Relaxed structures: P-4m2 AlInAs2(001) [zincblende (100)] on P4/nmm LaSF(101)

4 cells of AlInAs2(001) on 2 of LaSF(101), with [010] along [10-1]; the film is strained by −2.5% and −3.1% in the plane and +2.9% along its normal. The learned potential PET-MAD placed the film on the substrate, for up to three pairs of terminations. DFT then relaxed up to 6 Å on each side of the interface, with the rest of the substrate held and the rest of the film rigid, and the same atoms of each slab alone.

The interface (16 Al, 32 As, 24 F, 16 In, 24 La and 24 S atoms), relaxed in r2SCAN+rVV10:
136
Lattice="0 8.023 0 -8.0772 0 0 0 0 57.6" pbc="T T F"
S -6.052 1.739 6.984
S -2.013 1.739 6.984
F -6.063 5.128 7.444
F -2.025 5.128 7.444
La -8.074 3.432 8.115
La -4.035 3.432 8.115
La -6.06 7.359 8.461
La -2.021 7.359 8.461
F -4.043 6.023 9.026
F -0.004 6.023 9.026
S -4.039 0.999 9.766
S -0.001 0.999 9.766
S -6.057 3.841 10.371
S -2.018 3.841 10.371
F -6.057 6.922 10.939
F -2.019 6.922 10.939
La -4.039 5.497 11.717
La 0 5.497 11.717
La -6.058 1.307 11.892
La -2.019 1.307 11.892
F -4.039 7.914 12.688
F 0 7.914 12.688
S -4.039 2.993 13.218
S 0 2.993 13.218
S -6.058 5.829 13.903
S -2.019 5.829 13.903
F -6.058 0.908 14.433
F -2.019 0.908 14.433
La -4.039 7.556 15.234
La 0 7.556 15.234
La -6.058 3.299 15.377
La -2.019 3.299 15.377
F -4.039 1.924 16.178
F 0 1.924 16.178
S -4.039 5.026 16.708
S 0 5.026 16.708
S -6.058 7.862 17.392
S -2.019 7.862 17.392
F -6.058 2.941 17.922
F -2.019 2.941 17.922
La -4.039 1.566 18.724
La 0 1.566 18.724
La -6.058 5.332 18.866
La -2.019 5.332 18.866
F -4.039 3.957 19.667
F 0 3.957 19.667
S -4.039 7.059 20.197
S 0 7.059 20.197
S -6.058 1.872 20.882
S -2.019 1.872 20.882
F -6.058 4.974 21.412
F -2.019 4.974 21.412
La -4.035 3.586 22.214
La -0.004 3.585 22.214
La -2.02 7.369 22.347
La -6.058 7.374 22.367
F -8.075 5.995 23.175
F -4.043 5.995 23.175
S -4.04 1.03 23.705
S 0 1.03 23.706
S -2.02 3.923 24.318
S -6.059 3.918 24.373
F -6.059 6.912 25.032
F -2.02 6.918 25.088
La -8.076 5.625 25.671
La -4.042 5.626 25.671
La -2.021 1.313 25.9
La -6.06 1.415 25.941
F -7.978 7.863 26.638
F -4.141 7.863 26.637
S -3.97 3.141 26.947
S -0.073 3.141 26.947
In -2.022 3.412 28.636
As -6.062 4.982 29.1
As -2.024 5.916 29.119
In -6.064 7.465 29.131
As -2.023 0.948 29.292
As -6.062 1.907 29.286
Al -3.995 5.433 30.601
Al -0.053 5.433 30.601
Al -3.995 1.426 30.696
Al -0.052 1.426 30.696
As -4.02 3.454 32.071
As -0.027 3.454 32.071
As -8.055 7.416 32.08
As -4.069 7.416 32.08
In -6.062 3.431 33.71
In -2.023 3.431 33.71
In -6.062 7.442 33.71
In -2.023 7.442 33.71
As -6.063 1.424 35.361
As -2.025 1.424 35.361
As -6.063 5.436 35.361
As -2.025 5.436 35.361
Al -4.043 1.422 36.747
Al -0.005 1.422 36.747
Al -4.043 5.433 36.747
Al -0.005 5.433 36.747
As -4.042 3.428 38.143
As -0.004 3.428 38.143
As -4.042 7.439 38.143
As -0.004 7.439 38.143
In -6.062 3.431 39.782
In -2.023 3.431 39.782
In -6.062 7.442 39.782
In -2.023 7.442 39.782
As -6.063 1.424 41.433
As -2.025 1.424 41.433
As -6.063 5.436 41.433
As -2.025 5.436 41.433
Al -4.043 1.422 42.819
Al -0.005 1.422 42.819
Al -4.043 5.433 42.819
Al -0.005 5.433 42.819
As -4.042 3.428 44.216
As -0.004 3.428 44.216
As -4.042 7.439 44.216
As -0.004 7.439 44.216
In -6.062 3.431 45.855
In -2.023 3.431 45.855
In -6.062 7.442 45.855
In -2.023 7.442 45.855
As -6.059 1.443 47.501
As -2.021 1.406 47.501
As -6.06 5.417 47.501
As -2.02 5.454 47.501
Al -4.039 1.427 48.912
Al -0.001 1.428 48.911
Al -4.04 5.44 48.911
Al 0 5.438 48.912
As -3.601 3.434 50.381
As -0.439 3.433 50.378
As -7.64 7.446 50.381
As -4.477 7.444 50.378
In -6.058 3.421 50.637
In -2.02 7.433 50.637

The strained slab of P-4m2 AlInAs2(001) [zincblende (100)] alone (16 Al, 32 As and 16 In atoms), relaxed in r2SCAN+rVV10:
64
Lattice="0 8.023 0 -8.0772 0 0 0 0 35.84" pbc="T T F"
In -2.028 3.413 6.977
In -6.066 7.425 6.978
As -2.027 0.949 7.316
As -6.066 1.867 7.317
As -6.066 4.96 7.317
As -2.028 5.878 7.317
Al -4.046 1.408 8.794
Al -0.008 1.408 8.794
Al -4.047 5.42 8.794
Al -0.008 5.42 8.793
As -4.028 3.414 10.215
As -0.026 3.414 10.215
As -8.066 7.425 10.215
As -4.064 7.425 10.215
In -6.065 3.416 11.848
In -2.026 3.416 11.848
In -6.065 7.428 11.848
In -2.026 7.428 11.848
As -6.066 1.41 13.499
As -2.028 1.41 13.499
As -6.066 5.421 13.499
As -2.028 5.421 13.499
Al -4.046 1.407 14.885
Al -0.008 1.407 14.885
Al -4.046 5.419 14.885
Al -0.008 5.419 14.885
As -4.045 3.413 16.281
As -0.007 3.413 16.281
As -4.045 7.425 16.281
As -0.007 7.425 16.281
In -6.065 3.416 17.92
In -2.026 3.416 17.92
In -6.065 7.428 17.92
In -2.026 7.428 17.92
As -6.066 1.41 19.571
As -2.028 1.41 19.571
As -6.066 5.421 19.571
As -2.028 5.421 19.571
Al -4.046 1.407 20.957
Al -0.008 1.407 20.957
Al -4.046 5.419 20.957
Al -0.008 5.419 20.957
As -4.045 3.413 22.354
As -0.007 3.413 22.354
As -4.045 7.425 22.354
As -0.007 7.425 22.354
In -6.065 3.416 23.993
In -2.026 3.416 23.993
In -6.065 7.428 23.993
In -2.026 7.428 23.993
As -6.062 1.428 25.639
As -2.024 1.391 25.639
As -6.063 5.403 25.639
As -2.023 5.44 25.639
Al -0.004 1.414 27.049
Al -4.043 5.425 27.049
Al -4.042 1.412 27.05
Al -0.003 5.424 27.05
As -3.604 3.419 28.519
As -0.442 3.418 28.516
As -7.643 7.431 28.519
As -4.48 7.43 28.516
In -6.061 3.407 28.775
In -2.023 7.418 28.775
